Relaxed structures from a DFT study of an adlayer of atomic Cl on Ni-terminated δ-Ni2Si(100) (axes b < a < c)

They can include metastable forms and reference structures, such as a clean host or a free molecule. Learned potentials proposed many of the starting structures, and made any amorphous part.

A slab (Cl6Ni48Si24), relaxed in rev-vdW-DF2 with the first 32 atoms held:
78
Lattice="10.2355 0 0 -0.551 10.2207 0 0 0 22.5" pbc="T T F"
Ni 0.311 1.679 6
Ni 7.85 4.234 6
Ni 5.154 6.789 6
Ni 2.457 9.344 6
Ni 4.737 0.949 6.646
Ni 2.041 3.504 6.646
Ni 9.58 6.059 6.646
Ni 6.883 8.614 6.646
Si 9.008 0.055 6.872
Si 6.311 2.61 6.872
Si 3.615 5.165 6.872
Si 0.918 7.72 6.872
Si 2.542 1.332 7.232
Si -0.155 3.887 7.232
Si 7.384 6.443 7.232
Si 4.687 8.998 7.232
Ni 8.507 2.226 7.459
Ni 5.81 4.782 7.459
Ni 3.114 7.337 7.459
Ni 0.417 9.892 7.459
Ni 6.777 0.401 8.104
Ni 4.081 2.956 8.104
Ni 1.384 5.511 8.104
Ni 8.923 8.067 8.104
Ni 0.762 2.154 8.508
Ni 8.3 4.709 8.508
Ni 5.604 7.264 8.508
Ni 2.907 9.819 8.508
Ni 9.268 0.329 9.154
Ni 6.571 2.884 9.154
Ni 3.874 5.439 9.154
Ni 1.178 7.994 9.154
Si 4.99 1.209 9.293
Si 2.29 3.768 9.295
Si 9.827 6.327 9.294
Si 7.134 8.879 9.294
Si 8.75 2.495 9.775
Si 6.054 5.052 9.765
Si 3.37 7.596 9.765
Si 0.674 10.15 9.773
Ni 2.79 1.587 9.901
Ni 0.085 4.148 9.899
Ni 7.628 6.706 9.912
Ni 4.938 9.256 9.915
Ni 4.516 3.406 10.523
Ni 1.808 5.968 10.522
Ni 7.23 0.862 10.573
Ni 9.358 8.541 10.572
Ni 0.305 1.671 11.046
Ni 7.843 4.257 11.074
Ni 5.176 6.814 11.104
Ni 2.479 9.339 11.075
Ni 4.742 0.893 11.536
Ni 1.992 3.454 11.534
Ni 9.523 6.061 11.537
Ni 6.877 8.606 11.539
Si 8.984 0.028 11.948
Si 6.269 2.559 11.924
Si 3.543 5.089 11.915
Si 0.87 7.674 11.922
Si 2.551 1.31 12.22
Si -0.18 3.896 12.221
Si 7.33 6.414 12.277
Si 4.663 8.941 12.277
Ni 8.497 2.229 12.447
Ni 5.749 4.732 12.39
Ni 3.066 7.273 12.388
Ni 0.42 9.881 12.447
Ni 4.059 2.924 12.924
Ni 1.35 5.487 12.923
Ni 6.814 0.436 13.027
Ni 8.958 8.104 13.027
Cl 7.72 6.808 14.439
Cl 5.037 9.349 14.439
Cl 5.144 4.053 14.499
Cl 2.421 6.633 14.497
Cl 8.008 1.688 14.554
Cl -0.092 9.364 14.555

A slab (Cl6Ni48Si24), relaxed in rev-vdW-DF2 with the first 32 atoms held:
78
Lattice="10.2355 0 0 -0.551 10.2207 0 0 0 22.5" pbc="T T F"
Ni 0.311 1.679 6
Ni 7.85 4.234 6
Ni 5.154 6.789 6
Ni 2.457 9.344 6
Ni 4.737 0.949 6.646
Ni 2.041 3.504 6.646
Ni 9.58 6.059 6.646
Ni 6.883 8.614 6.646
Si 9.008 0.055 6.872
Si 6.311 2.61 6.872
Si 3.615 5.165 6.872
Si 0.918 7.72 6.872
Si 2.542 1.332 7.232
Si -0.155 3.887 7.232
Si 7.384 6.443 7.232
Si 4.687 8.998 7.232
Ni 8.507 2.226 7.459
Ni 5.81 4.782 7.459
Ni 3.114 7.337 7.459
Ni 0.417 9.892 7.459
Ni 6.777 0.401 8.104
Ni 4.081 2.956 8.104
Ni 1.384 5.511 8.104
Ni 8.923 8.067 8.104
Ni 0.762 2.154 8.508
Ni 8.3 4.709 8.508
Ni 5.604 7.264 8.508
Ni 2.907 9.819 8.508
Ni 9.268 0.329 9.154
Ni 6.571 2.884 9.154
Ni 3.874 5.439 9.154
Ni 1.178 7.994 9.154
Si 4.983 1.217 9.307
Si 2.293 3.771 9.317
Si 9.838 6.32 9.3
Si 7.13 8.879 9.295
Si 8.755 2.488 9.761
Si 6.049 5.031 9.77
Si 3.352 7.585 9.784
Si 0.649 10.146 9.776
Ni 2.777 1.58 9.913
Ni 0.09 4.148 9.915
Ni 7.627 6.699 9.891
Ni 4.928 9.252 9.903
Ni 7.191 0.881 10.546
Ni 4.46 3.387 10.531
Ni 1.85 5.94 10.577
Ni 9.364 8.498 10.572
Ni 5.215 6.877 11.028
Ni 2.467 9.392 11.031
Ni 0.308 1.688 11.089
Ni 7.908 4.229 11.09
Ni 2 3.45 11.546
Ni 9.528 6.05 11.532
Ni 6.898 8.595 11.547
Ni 4.716 0.904 11.554
Si 8.974 0.019 11.914
Si 6.252 2.572 12.012
Si 0.877 7.647 11.983
Ni 5.759 4.766 12.142
Si 3.537 5.088 12.135
Si 2.498 1.262 12.266
Si -0.201 3.847 12.261
Si 7.339 6.416 12.257
Ni 3.088 7.303 12.276
Si 4.735 9.012 12.277
Ni 8.476 2.191 12.443
Ni 0.382 9.839 12.403
Ni 4.089 2.938 12.903
Ni 1.342 5.505 12.925
Ni 6.807 0.416 12.957
Ni 8.934 8.079 13.042
Cl 3.952 8.263 14.223
Cl 2.984 1.785 14.449
Cl 7.652 6.755 14.433
Cl 0.254 4.351 14.467
Cl -0.035 9.272 14.541
Cl 7.886 1.492 14.557

A slab (Cl6Ni48Si24), relaxed in rev-vdW-DF2 with the first 32 atoms held:
78
Lattice="10.2355 0 0 -0.551 10.2207 0 0 0 22.5" pbc="T T F"
Ni 0.311 1.679 6
Ni 7.85 4.234 6
Ni 5.154 6.789 6
Ni 2.457 9.344 6
Ni 4.737 0.949 6.646
Ni 2.041 3.504 6.646
Ni 9.58 6.059 6.646
Ni 6.883 8.614 6.646
Si 9.008 0.055 6.872
Si 6.311 2.61 6.872
Si 3.615 5.165 6.872
Si 0.918 7.72 6.872
Si 2.542 1.332 7.232
Si -0.155 3.887 7.232
Si 7.384 6.443 7.232
Si 4.687 8.998 7.232
Ni 8.507 2.226 7.459
Ni 5.81 4.782 7.459
Ni 3.114 7.337 7.459
Ni 0.417 9.892 7.459
Ni 6.777 0.401 8.104
Ni 4.081 2.956 8.104
Ni 1.384 5.511 8.104
Ni 8.923 8.067 8.104
Ni 0.762 2.154 8.508
Ni 8.3 4.709 8.508
Ni 5.604 7.264 8.508
Ni 2.907 9.819 8.508
Ni 9.268 0.329 9.154
Ni 6.571 2.884 9.154
Ni 3.874 5.439 9.154
Ni 1.178 7.994 9.154
Si 4.988 1.21 9.293
Si 2.288 3.768 9.293
Si 9.83 6.32 9.293
Si 7.13 8.878 9.293
Si 8.75 2.483 9.783
Si 6.066 5.052 9.755
Si 3.357 7.594 9.783
Si 0.673 10.162 9.754
Ni 2.79 1.594 9.912
Ni 0.086 4.141 9.911
Ni 7.632 6.704 9.912
Ni 4.928 9.251 9.911
Ni 4.522 3.423 10.533
Ni 9.364 8.533 10.533
Ni 7.205 0.851 10.554
Ni 1.811 5.962 10.554
Ni 0.332 1.673 11.076
Ni 7.843 4.256 11.077
Ni 5.174 6.783 11.076
Ni 2.45 9.366 11.077
Ni 4.731 0.906 11.535
Ni 1.997 3.493 11.535
Ni 9.573 6.017 11.535
Ni 6.839 8.604 11.536
Si 6.255 2.578 11.922
Si 3.584 5.106 11.925
Si 0.861 7.688 11.922
Si 8.426 10.216 11.925
Si 2.542 1.333 12.239
Si 7.384 6.443 12.239
Si -0.202 3.839 12.272
Si 4.64 8.95 12.272
Ni 8.461 2.179 12.355
Ni 3.068 7.29 12.355
Ni 5.8 4.772 12.496
Ni 0.407 9.882 12.495
Ni 4.075 2.951 12.923
Ni 8.917 8.061 12.923
Ni 6.793 0.419 13.01
Ni 1.4 5.53 13.01
Cl 0.177 4.243 14.432
Cl 5.018 9.354 14.432
Cl 7.991 1.68 14.499
Cl 5.12 4.052 14.546
Cl 2.597 6.791 14.499
Cl -0.274 9.163 14.546

A slab (Cl8Ni48Si24), relaxed in rev-vdW-DF2 with the first 32 atoms held:
80
Lattice="10.2355 0 0 -0.551 10.2207 0 0 0 22.5" pbc="T T F"
Ni 0.311 1.679 6
Ni 7.85 4.234 6
Ni 5.154 6.789 6
Ni 2.457 9.344 6
Ni 4.737 0.949 6.646
Ni 2.041 3.504 6.646
Ni 9.58 6.059 6.646
Ni 6.883 8.614 6.646
Si 9.008 0.055 6.872
Si 6.311 2.61 6.872
Si 3.615 5.165 6.872
Si 0.918 7.72 6.872
Si 2.542 1.332 7.232
Si -0.155 3.887 7.232
Si 7.384 6.443 7.232
Si 4.687 8.998 7.232
Ni 8.507 2.226 7.459
Ni 5.81 4.782 7.459
Ni 3.114 7.337 7.459
Ni 0.417 9.892 7.459
Ni 6.777 0.401 8.104
Ni 4.081 2.956 8.104
Ni 1.384 5.511 8.104
Ni 8.923 8.067 8.104
Ni 0.762 2.154 8.508
Ni 8.3 4.709 8.508
Ni 5.604 7.264 8.508
Ni 2.907 9.819 8.508
Ni 9.268 0.329 9.154
Ni 6.571 2.884 9.154
Ni 3.874 5.439 9.154
Ni 1.178 7.994 9.154
Si 4.984 1.209 9.282
Si 2.288 3.764 9.282
Si 9.826 6.32 9.282
Si 7.13 8.875 9.282
Si 8.754 2.487 9.773
Si 6.058 5.043 9.773
Si 3.361 7.598 9.773
Si 0.664 10.153 9.773
Ni 2.787 1.591 9.905
Ni 0.091 4.147 9.905
Ni 7.63 6.702 9.905
Ni 4.933 9.257 9.905
Ni 7.202 0.849 10.546
Ni 4.505 3.404 10.546
Ni 1.808 5.96 10.546
Ni 9.347 8.515 10.546
Ni 0.341 1.71 11.066
Ni 7.88 4.265 11.066
Ni 5.183 6.82 11.066
Ni 2.486 9.376 11.066
Ni 4.721 0.931 11.527
Ni 2.024 3.487 11.527
Ni 9.563 6.042 11.527
Ni 6.866 8.597 11.526
Si 8.973 0.018 11.897
Si 6.277 2.572 11.896
Si 3.579 5.128 11.895
Si 0.882 7.684 11.896
Si 2.512 1.3 12.261
Si -0.185 3.855 12.261
Si 7.352 6.409 12.26
Si 4.656 8.964 12.26
Ni 8.474 2.192 12.365
Ni 5.777 4.746 12.364
Ni 3.08 7.302 12.364
Ni 0.384 9.857 12.364
Ni 6.806 0.429 12.995
Ni 4.108 2.984 12.994
Ni 1.411 5.539 12.994
Ni 8.95 8.096 12.995
Cl 2.892 1.699 14.417
Cl 0.194 4.256 14.417
Cl 7.734 6.81 14.416
Cl 5.037 9.366 14.416
Cl 7.993 1.686 14.497
Cl 5.297 4.241 14.497
Cl 2.6 6.796 14.497
Cl -0.096 9.351 14.497

A slab (Cl8Ni48Si24), relaxed in rev-vdW-DF2 with the first 32 atoms held:
80
Lattice="10.2355 0 0 -0.551 10.2207 0 0 0 22.5" pbc="T T F"
Ni 0.311 1.679 6
Ni 7.85 4.234 6
Ni 5.154 6.789 6
Ni 2.457 9.344 6
Ni 4.737 0.949 6.646
Ni 2.041 3.504 6.646
Ni 9.58 6.059 6.646
Ni 6.883 8.614 6.646
Si 9.008 0.055 6.872
Si 6.311 2.61 6.872
Si 3.615 5.165 6.872
Si 0.918 7.72 6.872
Si 2.542 1.332 7.232
Si -0.155 3.887 7.232
Si 7.384 6.443 7.232
Si 4.687 8.998 7.232
Ni 8.507 2.226 7.459
Ni 5.81 4.782 7.459
Ni 3.114 7.337 7.459
Ni 0.417 9.892 7.459
Ni 6.777 0.401 8.104
Ni 4.081 2.956 8.104
Ni 1.384 5.511 8.104
Ni 8.923 8.067 8.104
Ni 0.762 2.154 8.508
Ni 8.3 4.709 8.508
Ni 5.604 7.264 8.508
Ni 2.907 9.819 8.508
Ni 9.268 0.329 9.154
Ni 6.571 2.884 9.154
Ni 3.874 5.439 9.154
Ni 1.178 7.994 9.154
Si 4.991 1.216 9.342
Si 2.294 3.772 9.342
Si 9.833 6.327 9.342
Si 7.136 8.882 9.342
Si 8.739 2.471 9.774
Si 6.042 5.026 9.774
Si 3.345 7.581 9.775
Si 0.649 10.136 9.775
Ni 2.784 1.588 9.916
Ni 0.087 4.143 9.917
Ni 7.626 6.698 9.917
Ni 4.929 9.253 9.916
Ni 7.197 0.842 10.598
Ni 4.498 3.398 10.598
Ni 1.802 5.953 10.598
Ni 9.341 8.508 10.598
Ni 0.386 1.757 10.992
Ni 7.924 4.312 10.992
Ni 5.228 6.868 10.992
Ni 2.532 9.423 10.992
Ni 4.724 0.936 11.61
Ni 2.027 3.49 11.61
Ni 9.566 6.045 11.61
Ni 6.869 8.601 11.61
Si 8.977 0.02 11.987
Si 6.281 2.577 11.981
Si 3.583 5.132 11.984
Si 0.887 7.686 11.984
Ni 8.477 2.194 12.238
Ni 5.78 4.75 12.237
Ni 3.084 7.305 12.237
Ni 0.388 9.86 12.237
Si 2.545 1.337 12.274
Si -0.151 3.892 12.275
Si 7.387 6.447 12.275
Si 4.691 9.002 12.274
Ni 6.769 0.394 13.075
Ni 4.074 2.948 13.075
Ni 1.376 5.504 13.075
Ni 8.916 8.059 13.075
Cl 1.766 0.516 14.194
Cl 9.306 3.07 14.195
Cl 6.609 5.626 14.195
Cl 3.912 8.181 14.195
Cl 5.437 1.688 14.514
Cl 2.742 4.245 14.513
Cl 0.045 6.799 14.514
Cl 7.585 9.356 14.513

A slab (Cl8Ni48Si24), relaxed in rev-vdW-DF2 with the first 32 atoms held:
80
Lattice="10.2355 0 0 -0.551 10.2207 0 0 0 22.5" pbc="T T F"
Ni 0.311 1.679 6
Ni 7.85 4.234 6
Ni 5.154 6.789 6
Ni 2.457 9.344 6
Ni 4.737 0.949 6.646
Ni 2.041 3.504 6.646
Ni 9.58 6.059 6.646
Ni 6.883 8.614 6.646
Si 9.008 0.055 6.872
Si 6.311 2.61 6.872
Si 3.615 5.165 6.872
Si 0.918 7.72 6.872
Si 2.542 1.332 7.232
Si -0.155 3.887 7.232
Si 7.384 6.443 7.232
Si 4.687 8.998 7.232
Ni 8.507 2.226 7.459
Ni 5.81 4.782 7.459
Ni 3.114 7.337 7.459
Ni 0.417 9.892 7.459
Ni 6.777 0.401 8.104
Ni 4.081 2.956 8.104
Ni 1.384 5.511 8.104
Ni 8.923 8.067 8.104
Ni 0.762 2.154 8.508
Ni 8.3 4.709 8.508
Ni 5.604 7.264 8.508
Ni 2.907 9.819 8.508
Ni 9.268 0.329 9.154
Ni 6.571 2.884 9.154
Ni 3.874 5.439 9.154
Ni 1.178 7.994 9.154
Si 4.991 1.216 9.341
Si 2.294 3.771 9.341
Si 9.833 6.327 9.341
Si 7.136 8.882 9.341
Si 8.739 2.472 9.774
Si 6.043 5.027 9.774
Si 3.346 7.582 9.774
Si 0.65 10.137 9.774
Ni 2.785 1.589 9.917
Ni 0.088 4.144 9.917
Ni 7.627 6.699 9.917
Ni 4.93 9.254 9.917
Ni 7.196 0.843 10.596
Ni 4.5 3.398 10.597
Ni 1.803 5.954 10.597
Ni 9.342 8.508 10.597
Ni 0.388 1.759 10.99
Ni 7.926 4.314 10.991
Ni 5.23 6.87 10.991
Ni 2.533 9.424 10.991
Ni 4.726 0.937 11.611
Ni 2.029 3.491 11.611
Ni 9.568 6.047 11.611
Ni 6.871 8.602 11.611
Si 8.978 0.023 11.981
Si 6.281 2.578 11.984
Si 3.585 5.134 11.981
Si 0.888 7.688 11.984
Ni 8.478 2.196 12.234
Ni 5.782 4.752 12.235
Ni 3.085 7.306 12.235
Ni 0.388 9.861 12.235
Si 2.545 1.336 12.274
Si -0.152 3.891 12.274
Si 7.388 6.446 12.274
Si 4.691 9.002 12.274
Ni 6.768 0.391 13.075
Ni 4.071 2.947 13.075
Ni 1.375 5.501 13.075
Ni 8.914 8.057 13.075
Cl 1.765 0.514 14.194
Cl 9.306 3.068 14.194
Cl 6.61 5.625 14.195
Cl 3.913 8.181 14.195
Cl 5.433 1.685 14.51
Cl 2.735 4.237 14.51
Cl 0.041 6.793 14.51
Cl 7.58 9.35 14.51

A slab (Cl8Ni48Si24), relaxed in rev-vdW-DF2 with the first 32 atoms held:
80
Lattice="10.2355 0 0 -0.551 10.2207 0 0 0 22.5" pbc="T T F"
Ni 0.311 1.679 6
Ni 7.85 4.234 6
Ni 5.154 6.789 6
Ni 2.457 9.344 6
Ni 4.737 0.949 6.646
Ni 2.041 3.504 6.646
Ni 9.58 6.059 6.646
Ni 6.883 8.614 6.646
Si 9.008 0.055 6.872
Si 6.311 2.61 6.872
Si 3.615 5.165 6.872
Si 0.918 7.72 6.872
Si 2.542 1.332 7.232
Si -0.155 3.887 7.232
Si 7.384 6.443 7.232
Si 4.687 8.998 7.232
Ni 8.507 2.226 7.459
Ni 5.81 4.782 7.459
Ni 3.114 7.337 7.459
Ni 0.417 9.892 7.459
Ni 6.777 0.401 8.104
Ni 4.081 2.956 8.104
Ni 1.384 5.511 8.104
Ni 8.923 8.067 8.104
Ni 0.762 2.154 8.508
Ni 8.3 4.709 8.508
Ni 5.604 7.264 8.508
Ni 2.907 9.819 8.508
Ni 9.268 0.329 9.154
Ni 6.571 2.884 9.154
Ni 3.874 5.439 9.154
Ni 1.178 7.994 9.154
Si 4.982 1.207 9.272
Si 2.29 3.771 9.332
Si 9.831 6.325 9.295
Si 7.136 8.877 9.332
Si 8.754 2.488 9.769
Si 6.058 5.043 9.769
Si 3.364 7.583 9.767
Si 0.649 10.155 9.767
Ni 2.786 1.593 9.915
Ni 0.098 4.153 9.903
Ni 7.636 6.709 9.903
Ni 4.934 9.255 9.915
Ni 7.242 0.811 10.576
Ni 4.465 3.443 10.576
Ni 1.812 5.953 10.583
Ni 9.34 8.517 10.582
Ni 0.371 1.78 11.027
Ni 5.251 6.854 11.027
Ni 2.515 9.405 10.986
Ni 7.905 4.292 11.077
Ni 4.717 0.928 11.513
Ni 9.561 6.039 11.53
Ni 2.064 3.538 11.627
Ni 6.915 8.64 11.627
Si 6.316 2.615 11.771
Si 0.902 7.704 11.89
Si 8.995 0.025 12.014
Si 3.586 5.151 12.013
Ni 3.093 7.309 12.226
Ni 0.39 9.87 12.225
Si 2.557 1.371 12.266
Ni 8.48 2.212 12.311
Si -0.167 3.845 12.251
Ni 5.797 4.754 12.312
Si 7.342 6.428 12.251
Si 4.725 9.015 12.266
Ni 6.592 0.573 13.059
Ni 4.262 2.782 13.059
Ni 1.323 5.6 13.059
Ni 9.015 8.011 13.059
Cl 1.764 0.577 14.175
Cl 3.976 8.181 14.175
Cl 8.431 1.122 14.338
Cl 4.71 4.646 14.338
Cl 0.373 4.014 14.419
Cl 7.483 6.975 14.419
Cl 0.547 7.329 14.455
Cl 5.103 1.335 14.595

A slab (Cl9Ni48Si24), relaxed in rev-vdW-DF2 with the first 32 atoms held:
81
Lattice="10.2355 0 0 -0.551 10.2207 0 0 0 22.5" pbc="T T F"
Ni 0.311 1.679 6
Ni 7.85 4.234 6
Ni 5.154 6.789 6
Ni 2.457 9.344 6
Ni 4.737 0.949 6.646
Ni 2.041 3.504 6.646
Ni 9.58 6.059 6.646
Ni 6.883 8.614 6.646
Si 9.008 0.055 6.872
Si 6.311 2.61 6.872
Si 3.615 5.165 6.872
Si 0.918 7.72 6.872
Si 2.542 1.332 7.232
Si -0.155 3.887 7.232
Si 7.384 6.443 7.232
Si 4.687 8.998 7.232
Ni 8.507 2.226 7.459
Ni 5.81 4.782 7.459
Ni 3.114 7.337 7.459
Ni 0.417 9.892 7.459
Ni 6.777 0.401 8.104
Ni 4.081 2.956 8.104
Ni 1.384 5.511 8.104
Ni 8.923 8.067 8.104
Ni 0.762 2.154 8.508
Ni 8.3 4.709 8.508
Ni 5.604 7.264 8.508
Ni 2.907 9.819 8.508
Ni 9.268 0.329 9.154
Ni 6.571 2.884 9.154
Ni 3.874 5.439 9.154
Ni 1.178 7.994 9.154
Si 2.295 3.764 9.346
Si 9.828 6.32 9.341
Si 7.136 8.885 9.306
Si 4.998 1.224 9.36
Si 8.718 2.473 9.791
Si 6.048 5.019 9.78
Si 3.351 7.592 9.758
Si 0.666 10.152 9.763
Ni 2.79 1.594 9.937
Ni 0.083 4.136 9.923
Ni 7.628 6.698 9.907
Ni 4.943 9.265 9.895
Ni 7.176 0.86 10.616
Ni 4.554 3.345 10.613
Ni 1.793 5.947 10.571
Ni 9.335 8.525 10.564
Ni 0.362 1.76 11.002
Ni 7.932 4.33 11.007
Ni 5.202 6.882 10.991
Ni 2.574 9.414 11.004
Ni 4.791 0.938 11.635
Ni 2.016 3.497 11.616
Ni 9.577 6.066 11.625
Ni 6.873 8.608 11.552
Si 3.61 5.145 11.834
Si 9.003 0.038 11.941
Si 0.91 7.716 11.86
Ni 8.435 2.203 12.244
Ni 5.79 4.763 12.2
Si 4.65 8.951 12.246
Ni 0.42 9.869 12.195
Si 2.6 1.325 12.286
Si -0.163 3.903 12.277
Si 7.378 6.48 12.256
Ni 3.078 7.291 12.286
Si 6.218 2.541 12.379
Ni 8.944 8.066 13.029
Ni 6.927 0.301 13.137
Ni 3.96 3.052 13.083
Ni 1.373 5.512 13.152
Cl 1.84 0.43 14.172
Cl 9.296 3.086 14.185
Cl 6.508 5.798 14.155
Cl 2.849 6.985 14.433
Cl 4.825 9.408 14.388
Cl 2.374 3.82 14.5
Cl 9.878 6.563 14.467
Cl 8.061 9.614 14.506
Cl 5.627 2.529 14.622

A slab (Cl9Ni48Si24), relaxed in rev-vdW-DF2 with the first 32 atoms held:
81
Lattice="10.2355 0 0 -0.551 10.2207 0 0 0 22.5" pbc="T T F"
Ni 0.311 1.679 6
Ni 7.85 4.234 6
Ni 5.154 6.789 6
Ni 2.457 9.344 6
Ni 4.737 0.949 6.646
Ni 2.041 3.504 6.646
Ni 9.58 6.059 6.646
Ni 6.883 8.614 6.646
Si 9.008 0.055 6.872
Si 6.311 2.61 6.872
Si 3.615 5.165 6.872
Si 0.918 7.72 6.872
Si 2.542 1.332 7.232
Si -0.155 3.887 7.232
Si 7.384 6.443 7.232
Si 4.687 8.998 7.232
Ni 8.507 2.226 7.459
Ni 5.81 4.782 7.459
Ni 3.114 7.337 7.459
Ni 0.417 9.892 7.459
Ni 6.777 0.401 8.104
Ni 4.081 2.956 8.104
Ni 1.384 5.511 8.104
Ni 8.923 8.067 8.104
Ni 0.762 2.154 8.508
Ni 8.3 4.709 8.508
Ni 5.604 7.264 8.508
Ni 2.907 9.819 8.508
Ni 9.268 0.329 9.154
Ni 6.571 2.884 9.154
Ni 3.874 5.439 9.154
Ni 1.178 7.994 9.154
Si 2.296 3.763 9.313
Si 7.134 8.885 9.294
Si 4.999 1.222 9.358
Si 9.827 6.318 9.449
Si 8.716 2.484 9.79
Si 6.059 5.015 9.784
Si 3.35 7.592 9.755
Si 0.669 10.152 9.755
Ni 2.794 1.592 9.93
Ni 0.091 4.136 9.933
Ni 7.623 6.702 9.912
Ni 4.942 9.264 9.89
Ni 7.174 0.872 10.612
Ni 4.567 3.339 10.617
Ni 1.789 5.936 10.581
Ni 9.325 8.523 10.554
Ni 0.353 1.757 10.982
Ni 7.972 4.366 11.013
Ni 5.191 6.871 10.988
Ni 2.584 9.431 11.003
Ni 6.845 8.62 11.537
Ni 4.81 0.937 11.637
Ni 2.058 3.444 11.571
Si 0.941 7.774 11.747
Si 3.621 5.128 11.84
Ni 9.631 6.055 11.824
Si 8.989 0.045 11.917
Ni 8.443 2.209 12.243
Ni 5.806 4.758 12.197
Si 4.639 8.941 12.245
Ni 0.41 9.887 12.187
Si 2.624 1.306 12.292
Si -0.091 3.845 12.282
Si 7.365 6.501 12.251
Ni 3.065 7.289 12.28
Si 6.232 2.54 12.386
Ni 8.886 8.15 13.006
Ni 6.935 0.296 13.143
Ni 3.972 3.038 13.101
Ni 1.609 5.332 13.162
Cl 1.83 0.415 14.169
Cl 9.345 3.049 14.184
Cl 6.487 5.825 14.151
Cl 9.826 6.473 14.27
Cl 2.777 6.98 14.429
Cl 4.805 9.399 14.381
Cl 8.037 9.603 14.549
Cl 5.673 2.524 14.625
Cl 2.443 3.771 14.613

A slab (Cl9Ni48Si24), relaxed in rev-vdW-DF2 with the first 32 atoms held:
81
Lattice="10.2355 0 0 -0.551 10.2207 0 0 0 22.5" pbc="T T F"
Ni 0.311 1.679 6
Ni 7.85 4.234 6
Ni 5.154 6.789 6
Ni 2.457 9.344 6
Ni 4.737 0.949 6.646
Ni 2.041 3.504 6.646
Ni 9.58 6.059 6.646
Ni 6.883 8.614 6.646
Si 9.008 0.055 6.872
Si 6.311 2.61 6.872
Si 3.615 5.165 6.872
Si 0.918 7.72 6.872
Si 2.542 1.332 7.232
Si -0.155 3.887 7.232
Si 7.384 6.443 7.232
Si 4.687 8.998 7.232
Ni 8.507 2.226 7.459
Ni 5.81 4.782 7.459
Ni 3.114 7.337 7.459
Ni 0.417 9.892 7.459
Ni 6.777 0.401 8.104
Ni 4.081 2.956 8.104
Ni 1.384 5.511 8.104
Ni 8.923 8.067 8.104
Ni 0.762 2.154 8.508
Ni 8.3 4.709 8.508
Ni 5.604 7.264 8.508
Ni 2.907 9.819 8.508
Ni 9.268 0.329 9.154
Ni 6.571 2.884 9.154
Ni 3.874 5.439 9.154
Ni 1.178 7.994 9.154
Si 2.295 3.765 9.346
Si 9.828 6.319 9.34
Si 7.135 8.885 9.305
Si 4.998 1.224 9.36
Si 8.718 2.473 9.791
Si 6.048 5.019 9.78
Si 3.35 7.591 9.758
Si 0.667 10.152 9.763
Ni 2.79 1.594 9.937
Ni 0.082 4.137 9.923
Ni 7.628 6.698 9.906
Ni 4.942 9.265 9.895
Ni 7.176 0.86 10.615
Ni 4.554 3.345 10.613
Ni 1.792 5.947 10.571
Ni 9.336 8.525 10.564
Ni 0.361 1.761 11.001
Ni 7.932 4.331 11.007
Ni 5.202 6.881 10.991
Ni 2.574 9.414 11.005
Ni 4.791 0.938 11.635
Ni 2.016 3.498 11.616
Ni 9.577 6.067 11.625
Ni 6.873 8.608 11.551
Si 3.61 5.145 11.833
Si 9.003 0.039 11.939
Si 0.91 7.717 11.861
Ni 8.434 2.203 12.244
Ni 5.79 4.762 12.201
Si 4.65 8.951 12.246
Ni 0.42 9.869 12.195
Si 2.6 1.325 12.286
Si -0.164 3.903 12.277
Si 7.378 6.48 12.256
Ni 3.078 7.29 12.285
Si 6.216 2.54 12.384
Ni 8.942 8.069 13.029
Ni 6.929 0.3 13.136
Ni 3.959 3.053 13.083
Ni 1.372 5.511 13.152
Cl 1.84 0.43 14.172
Cl 9.293 3.087 14.184
Cl 6.508 5.799 14.156
Cl 2.848 6.984 14.434
Cl 4.825 9.409 14.387
Cl 2.37 3.82 14.498
Cl 9.878 6.564 14.466
Cl 8.06 9.614 14.508
Cl 5.621 2.533 14.626

A slab (Cl9Ni48Si24), relaxed in rev-vdW-DF2 with the first 32 atoms held:
81
Lattice="10.2355 0 0 -0.551 10.2207 0 0 0 22.5" pbc="T T F"
Ni 0.311 1.679 6
Ni 7.85 4.234 6
Ni 5.154 6.789 6
Ni 2.457 9.344 6
Ni 4.737 0.949 6.646
Ni 2.041 3.504 6.646
Ni 9.58 6.059 6.646
Ni 6.883 8.614 6.646
Si 9.008 0.055 6.872
Si 6.311 2.61 6.872
Si 3.615 5.165 6.872
Si 0.918 7.72 6.872
Si 2.542 1.332 7.232
Si -0.155 3.887 7.232
Si 7.384 6.443 7.232
Si 4.687 8.998 7.232
Ni 8.507 2.226 7.459
Ni 5.81 4.782 7.459
Ni 3.114 7.337 7.459
Ni 0.417 9.892 7.459
Ni 6.777 0.401 8.104
Ni 4.081 2.956 8.104
Ni 1.384 5.511 8.104
Ni 8.923 8.067 8.104
Ni 0.762 2.154 8.508
Ni 8.3 4.709 8.508
Ni 5.604 7.264 8.508
Ni 2.907 9.819 8.508
Ni 9.268 0.329 9.154
Ni 6.571 2.884 9.154
Ni 3.874 5.439 9.154
Ni 1.178 7.994 9.154
Si 4.989 1.214 9.323
Si 2.286 3.774 9.333
Si 9.836 6.319 9.334
Si 7.134 8.88 9.323
Si 8.759 2.493 9.762
Si 6.039 5.025 9.782
Si 3.35 7.586 9.777
Si 0.648 10.133 9.782
Ni 2.789 1.587 9.903
Ni 7.625 6.703 9.903
Ni 4.928 9.252 9.925
Ni 0.091 4.146 9.963
Ni 7.2 0.848 10.547
Ni 4.472 3.41 10.588
Ni 1.804 5.955 10.573
Ni 9.356 8.482 10.588
Ni 0.42 1.744 11.015
Ni 7.911 4.346 11.015
Ni 5.217 6.833 11.008
Ni 2.497 9.409 11.008
Ni 4.7 0.93 11.582
Ni 2.09 3.488 11.59
Ni 9.561 6.108 11.59
Ni 6.868 8.575 11.582
Si 8.974 0.04 11.896
Si 6.298 2.574 11.896
Si 3.573 5.125 12.116
Si 0.881 7.676 12.117
Ni 8.502 2.221 12.17
Ni 3.094 7.315 12.206
Si 2.493 1.315 12.282
Si -0.097 3.949 12.336
Ni 5.8 4.74 12.271
Si 7.369 6.393 12.282
Si 4.697 9.007 12.275
Ni 0.376 9.879 12.271
Ni 6.783 0.405 12.987
Ni 1.408 5.537 12.971
Ni 4.202 2.844 13.132
Ni 8.804 8.182 13.134
Cl 9.275 3.034 14.152
Cl 3.956 8.228 14.181
Cl 4.748 4.819 14.314
Cl 0.51 8.836 14.316
Cl 2.448 1.859 14.406
Cl 7.916 6.375 14.405
Cl 5.7 1.647 14.519
Cl 7.525 9.609 14.521
Cl 1.307 5.434 15.07
